Relaxed structures: P21/m ZrS3(001) on F-43m ScNiSb(110)

3 cells of ZrS3(001) on 2 of ScNiSb(110), with [1-10] along [001]; the film is strained by −3.7% and −3.7% in the plane and +2.5% along its normal. The learned potential PET-MAD placed the film on the substrate, for up to three pairs of terminations. DFT then relaxed up to 6 Å on each side of the interface, with the rest of the substrate held and the rest of the film rigid, and the same atoms of each slab alone.

The interface (22 Ni, 54 S, 22 Sb, 22 Sc and 18 Zr atoms), relaxed in r2SCAN+rVV10:
138
Lattice="0 6.0657 0 -8.5783 0 0 0 0 61.44" pbc="T T F"
Sb -4.289 3.015 6.6
Sb 0 3.015 6.6
Sc -4.288 6.031 6.802
Sc 0.001 6.031 6.802
Ni -6.434 4.454 6.902
Ni -2.145 4.454 6.902
Sb -6.434 0.01 8.882
Sb -2.145 0.01 8.882
Ni -4.289 1.508 8.897
Ni 0 1.508 8.897
Sc -6.431 3.027 8.852
Sc -2.142 3.027 8.852
Sc -8.576 0.001 11.017
Sc -4.287 0.001 11.017
Sb -4.29 3.034 11.015
Sb -0.001 3.034 11.015
Ni -6.434 4.547 11.017
Ni -2.145 4.547 11.017
Sb -6.434 0 13.143
Sb -2.145 0 13.143
Ni -4.289 1.516 13.143
Ni 0 1.516 13.143
Sc -6.434 3.033 13.143
Sc -2.145 3.033 13.143
Sc -4.289 0 15.287
Sc 0 0 15.287
Sb -4.289 3.033 15.287
Sb 0 3.033 15.287
Ni -6.434 4.549 15.287
Ni -2.145 4.549 15.287
Sb -6.434 0 17.432
Sb -2.145 0 17.432
Ni -4.289 1.516 17.432
Ni 0 1.516 17.432
Sc -6.434 3.033 17.432
Sc -2.145 3.033 17.432
Sc -4.289 0 19.577
Sc 0 0 19.577
Sb -4.289 3.033 19.577
Sb 0 3.033 19.577
Ni -6.434 4.549 19.577
Ni -2.145 4.549 19.577
Sb -6.434 0 21.721
Sb -2.145 0 21.721
Ni -4.289 1.516 21.721
Ni 0 1.516 21.721
Sc -6.434 3.033 21.721
Sc -2.145 3.033 21.721
Sb -4.281 3.029 23.845
Ni -6.431 4.552 23.848
Sb -8.577 3.032 23.853
Ni -2.138 4.552 23.858
Sc -8.577 6.064 23.881
Sc -4.279 6.057 23.871
Sc -6.419 3.004 25.94
Sb -6.416 0.01 26.02
Sb -2.135 0.011 26.049
Ni -8.565 1.5 26.035
Ni -4.274 1.483 25.997
Sc -2.146 3.019 25.971
Sb -8.572 3.195 27.949
Sb -4.272 3.129 27.956
Ni -6.401 4.536 28.004
Ni -2.12 4.571 28.07
Sc -8.529 0.054 28.337
Sc -4.308 0.007 28.363
S -6.645 5.189 30.113
S -2.46 5.113 30.236
S -1.243 0.868 30.416
S -5.409 1.02 30.46
S -8.297 2.893 30.55
S -4.025 2.912 30.646
Zr -7.584 0.914 31.97
Zr -1.862 2.956 31.964
Zr -4.663 4.998 31.955
S -6.14 2.969 32.943
S -0.402 4.963 32.92
S -3.255 0.923 32.952
S -0.414 1.931 33.889
S -3.269 3.983 33.902
S -6.127 5.989 33.875
Zr -4.695 1.942 34.855
Zr -7.554 3.964 34.855
Zr -1.836 5.986 34.855
S -3.862 0.1 36.473
S -2.663 1.779 36.456
S -6.721 2.122 36.473
S -5.522 3.801 36.456
S -1.002 4.144 36.473
S -8.382 5.822 36.456
S -1.654 0.178 39.573
S -0.463 1.86 39.552
S -4.513 2.2 39.573
S -3.323 3.882 39.552
S -7.373 4.222 39.573
S -6.182 5.904 39.552
Zr -8.2 0.016 41.173
Zr -2.482 2.038 41.173
Zr -5.341 4.059 41.173
S -3.913 0.016 42.111
S -6.772 2.038 42.111
S -1.053 4.06 42.111
S -1.054 1.025 43.085
S -3.913 3.047 43.085
S -6.772 5.069 43.085
Zr -5.343 1.025 44.025
Zr -8.203 3.047 44.025
Zr -2.484 5.069 44.025
S -3.311 0.862 45.626
S -7.37 1.205 45.642
S -6.17 2.884 45.626
S -1.651 3.227 45.642
S -0.452 4.906 45.626
S -4.51 5.249 45.642
S -1.111 0.943 48.722
S -5.162 1.283 48.742
S -3.971 2.965 48.722
S -8.021 3.305 48.742
S -6.83 4.987 48.722
S -2.302 5.327 48.742
Zr -3.13 1.121 50.342
Zr -5.989 3.143 50.342
Zr -0.27 5.165 50.342
S -7.419 1.12 51.286
S -1.7 3.142 51.286
S -4.56 5.163 51.286
S -1.7 0.11 52.245
S -4.56 2.131 52.245
S -7.419 4.153 52.245
Zr -5.99 0.11 53.195
Zr -0.271 2.132 53.195
Zr -3.131 4.154 53.195
S -8.012 0.283 54.815
S -6.821 1.97 54.797
S -2.293 2.305 54.815
S -1.102 3.992 54.797
S -5.153 4.327 54.815
S -3.962 6.014 54.797

The strained slab of P21/m ZrS3(001) alone (54 S and 18 Zr atoms), relaxed in r2SCAN+rVV10:
72
Lattice="0 6.0657 0 -8.5783 0 0 0 0 38.4" pbc="T T F"
S -5.492 0.743 6.995
S -0.968 1.072 6.984
S -8.351 2.764 6.995
S -3.827 3.094 6.984
S -2.632 4.786 6.995
S -6.686 5.116 6.984
Zr -7.522 0.903 8.595
Zr -1.803 2.925 8.595
Zr -4.662 4.947 8.595
S -3.233 0.903 9.541
S -6.092 2.925 9.541
S -0.373 4.947 9.541
S -0.373 1.914 10.511
S -3.232 3.936 10.512
S -6.092 5.958 10.512
Zr -4.662 1.914 11.456
Zr -7.521 3.936 11.456
Zr -1.803 5.958 11.456
S -3.829 0.072 13.074
S -2.63 1.75 13.057
S -6.688 2.094 13.074
S -5.489 3.772 13.057
S -0.969 4.115 13.074
S -8.349 5.794 13.057
S -1.621 0.15 16.174
S -0.43 1.831 16.153
S -4.48 2.172 16.174
S -3.29 3.853 16.153
S -7.34 4.194 16.174
S -6.149 5.875 16.153
Zr -2.448 2.009 17.774
Zr -5.308 4.031 17.774
Zr -8.167 6.053 17.774
S -6.739 2.01 18.712
S -1.02 4.032 18.712
S -3.88 6.054 18.712
S -1.02 0.997 19.686
S -3.88 3.019 19.686
S -6.739 5.041 19.686
Zr -5.31 0.997 20.626
Zr -8.169 3.019 20.626
Zr -2.451 5.041 20.626
S -3.278 0.834 22.227
S -7.336 1.177 22.243
S -6.137 2.856 22.227
S -1.618 3.199 22.243
S -0.418 4.878 22.227
S -4.477 5.221 22.243
S -1.078 0.915 25.323
S -5.128 1.255 25.343
S -3.938 2.937 25.323
S -7.988 3.277 25.343
S -6.797 4.959 25.323
S -2.269 5.299 25.343
Zr -3.096 1.093 26.943
Zr -5.956 3.115 26.943
Zr -0.237 5.137 26.943
S -7.386 1.091 27.887
S -1.667 3.113 27.887
S -4.527 5.135 27.887
S -1.667 0.081 28.846
S -4.527 2.103 28.846
S -7.386 4.125 28.846
Zr -5.957 0.082 29.796
Zr -0.238 2.103 29.796
Zr -3.098 4.125 29.796
S -7.979 0.255 31.416
S -6.788 1.942 31.398
S -2.26 2.277 31.416
S -1.069 3.964 31.398
S -5.12 4.299 31.416
S -3.929 5.986 31.398
